Relaxed structures from a DFT study of an O vacancy near the interface of amorphous HfO2 on amorphous InGaZn4O7

They can include metastable forms and reference structures, such as a clean host or a free molecule. Learned potentials proposed many of the starting structures, and made any amorphous part.

A reaction's end (Ga11H2Hf40In11O156Zn44, charge +2), relaxed in HSE06:
264
Lattice="11 0 0 0 11 0 0 0 26.5684" pbc="T T T"
O 4.357 8.606 0.135
O 10.944 7.002 0.372
O 2.97 6.453 0.666
O 9.715 9.389 0.843
In 1.444 2.402 0.877
O 6.754 8.985 0.926
Zn 7.255 7.111 1.037
Zn 0.13 10.676 1.171
O 6.157 5.534 1.322
Zn 5.88 1.756 1.411
Zn 2.928 8.331 1.411
O 1.331 4.391 1.467
O 5.06 10.952 1.537
In 8.03 10.494 1.562
Zn 10.012 7.608 1.92
Zn 4.438 6.05 1.998
O 10.842 1.542 2.085
O 1.669 9.622 2.147
O 7.831 1.424 2.309
Zn 3.328 0.043 2.395
O 2.596 1.82 2.548
Zn 5.577 9.174 2.536
O 5.415 3.211 2.602
Zn 6.915 4.383 2.718
Ga 9.292 2.389 2.788
O 8.894 4.163 2.757
O 8.378 7.241 2.794
O 4.244 7.858 2.916
Zn 1.535 5.299 3.124
O 0.343 6.844 3.3
Ga 0.869 8.604 3.582
O 7.076 9.987 3.577
In 3.738 3.255 3.726
O 3.499 5.494 3.668
Zn 0.965 1.973 3.77
O 10.262 9.445 3.855
In 8.994 5.793 4.17
O 4.054 10.613 4.164
Zn 5.865 0.287 4.417
O 1.739 3.668 4.412
Zn 8.349 8.809 4.449
O 9.994 2.026 4.548
Ga 3.666 7.143 4.633
O 7.069 4.969 4.657
Zn 10.179 0.101 4.797
O 2.221 8.457 4.812
O 5.022 2.131 5.056
O 1.34 0.408 5.171
Ga 2.8 10.143 5.346
Zn 6.343 3.442 5.504
O 8.335 7.306 5.7
O 10.098 5.131 5.836
O 5.067 7.476 5.772
Zn 1.098 4.819 5.904
H 10.764 8.287 6.009
Zn 9.603 3.205 6.108
Zn 6.486 6.199 6.124
O 8.84 10.579 6.066
O 2.409 6.192 6.385
O 6.039 10.945 6.43
H 0.198 8.339 6.62
Ga 1.209 1.464 6.703
Zn 4.677 1.373 6.788
O 7.788 2.569 6.775
Zn 5.469 9.069 6.812
O 0.499 3.122 6.921
O 5.344 4.529 6.917
Ga 7.652 0.685 6.969
O 3.431 9.579 7.006
In 9.331 6.601 7.402
O 2.869 1.197 7.469
Zn 3.713 5.282 7.542
Zn 2.387 7.746 7.619
Zn 9.74 10.086 7.714
O 0.156 0.42 7.781
O 7.544 5.623 7.995
O 6.395 8.423 8.433
O 5.317 2.03 8.508
In 6.582 3.714 8.452
Ga 2.685 10.525 8.54
O 8.149 0.232 8.685
Zn 0.645 3.958 8.738
O 10.616 5.61 8.714
O 9.478 8.421 8.651
O 1.498 9.094 8.723
O 2.619 4.197 8.933
O 3.662 6.921 8.936
Zn 3.343 2.417 9.231
Ga 0.302 1.006 9.528
Zn 4.695 8.445 9.587
In 6.709 6.5 9.693
O 4.164 10.288 9.704
O 10.708 2.661 9.848
O 2.09 0.829 9.903
Zn 5.518 0.77 9.94
In 7.676 9.4 9.85
O 5.377 4.906 10.067
In 0.023 8.93 10.235
Zn 8.308 1.399 10.373
O 7.404 3.157 10.39
O 10.25 10.847 10.406
In 3.341 5.53 10.507
Ga 10.286 5.947 10.475
O 8.442 6.145 10.874
O 6.09 8.031 10.947
O 6.914 0.05 11.02
O 4.204 2.075 11.008
O 0.587 7.118 10.996
Zn 5.635 3.405 11.414
O 8.953 8.875 11.439
Zn 8.446 4.3 11.642
In 3.265 10.941 11.619
O 10.442 4.593 11.723
Zn 10.778 2.668 11.819
O 1.566 9.758 11.912
O 2.346 4.566 12.079
O 3.727 6.929 12.093
Zn 2.052 7.927 12.186
Zn 9.493 10.619 12.217
O 9.096 1.593 12.253
Zn 2.802 2.652 12.415
Zn 8.305 7.432 12.564
O 4.735 9.773 12.616
Ga 5.155 7.967 12.681
Zn 6.407 10.794 12.921
O 1.045 1.825 12.961
Zn 0.53 5.451 13.12
O 5.151 4.021 13.189
O 3.703 0.979 13.429
O 6.567 7.017 13.441
O 8.183 4.088 13.545
O 6.539 1.621 13.74
Zn 3.478 5.102 13.651
Zn 1.017 10.867 13.731
Ga 8.274 2.258 13.832
O 1.386 7.098 13.78
O 9.56 6.647 13.873
O 10.208 9.954 13.864
Zn 6.506 5.084 13.992
O 7.199 9.579 14.236
O 2.966 3.203 14.423
Zn 10.742 8.112 14.35
O 10.921 4.242 14.633
Zn 4.087 10.272 14.63
Hf 4.821 2.248 14.681
O 4.528 8.187 14.687
O 2.197 9.719 14.869
Hf 1.147 2.687 14.986
O 9.294 1.504 15.153
Hf 9.279 5.25 15.359
O 3.103 5.758 15.45
Hf 2.575 7.71 15.424
Hf 8.742 10.32 15.361
Hf 6.524 7.826 15.54
O 0.972 0.851 15.586
O 7.279 5.881 15.628
O 4.77 0.68 15.987
O 5.107 3.762 16.036
O 8.473 8.336 16.1
O 8.192 3.747 16.216
O 0.652 7.928 16.152
O 7.53 0.449 16.532
O 10.256 9.98 16.593
O 1.811 3.315 16.807
Hf 1.309 10.273 16.865
O 5.39 6.57 17.003
O 5.863 9.102 16.983
Hf 3.377 4.622 17.127
O 9.82 6.016 17.132
Hf 8.722 2.058 17.203
O 2.907 8.769 17.175
Hf 6.593 4.695 17.374
Hf 10.1 8.025 17.46
Hf 5.843 0.059 17.655
O 10.227 3.495 18.048
O 1.93 0.706 18.06
Hf 4.474 7.915 18.179
O 10.137 1.018 18.277
O 7.231 2.835 18.31
O 2.98 6.222 18.304
Hf 0.891 2.304 18.503
O 4.878 4.244 18.491
O 0.318 9.393 18.618
O 7.669 5.791 18.734
O 8.746 8.644 18.905
O 7.474 0.261 18.994
O 4.741 9.863 18.956
O 5.081 1.472 19.205
O 2.313 3.789 19.204
Hf 9.532 5.074 19.183
O 0.309 6.861 19.318
Hf 9.345 10.59 19.536
O 5.631 7.404 19.823
Hf 4.175 3.211 20.082
Hf 1.841 5.669 20.065
Hf 7.179 1.951 20.294
Hf 7.652 7.671 20.284
Hf 1.061 8.751 20.34
O 8.618 3.601 20.368
O 0.61 1.987 20.503
O 2.379 10.304 20.506
Hf 4.336 10.947 20.54
O 2.751 7.565 20.604
O 10.927 4.655 20.709
O 8.952 1.085 20.836
O 8.966 6.378 20.919
O 10.86 10.328 21.019
O 5.882 3.373 21.114
O 3.592 5.008 21.149
O 3.312 1.644 21.174
O 8.323 9.489 21.264
O 6.135 0.49 21.43
Hf 9.98 2.7 21.549
Hf 4.676 7.353 21.643
Hf 1.558 0.684 21.794
O 4.675 9.416 21.884
O 10.943 7.982 22.014
O 6.676 7.962 22.154
O 1.407 5.935 22.267
Hf 10.229 5.862 22.43
O 7.857 2.498 22.691
O 5.718 5.846 22.655
Hf 6.535 10.019 22.725
Hf 9.823 9.837 22.774
O 10.831 1.152 22.91
O 1.681 9.706 22.931
O 1.771 3.323 22.994
Hf 6.54 4.025 22.968
Hf 3.02 4.728 23.111
O 10.304 3.903 23.178
O 3.54 7.201 23.339
O 8.252 5.439 23.431
Hf 1.519 7.708 23.398
O 4.616 3.458 23.647
O 8.242 10.833 23.569
O 8.806 8.22 23.721
O 2.283 1.02 23.775
Hf 7.08 7.038 24.062
O 5.704 0.569 24.252
Hf 0.545 2.497 24.422
O 10.95 6.691 24.354
O 6.001 8.853 24.514
O 10.782 9.625 24.635
Hf 7.771 1.476 24.653
Hf 4.023 1.867 24.854
Zn 9.117 4.104 24.869
O 2.501 5.617 24.883
Hf 1.817 10.404 24.917
O 7.168 3.528 24.983
O 9.57 2.033 25.099
O 2.14 8.4 25.242
O 5.583 6.1 25.266
Hf 3.896 7.142 25.447
Hf 9.85 8.047 25.521
O 2.319 2.83 25.631
O 10.948 4.079 25.712
O 3.629 10.977 25.717
O 8.169 7.008 25.884
Hf 5.532 10.174 26.059
O 0.89 0.655 26.237
Zn 5.875 4.371 26.254
O 7.236 0.399 26.354
O 5.042 2.588 26.389
Hf 1.131 5.52 26.384
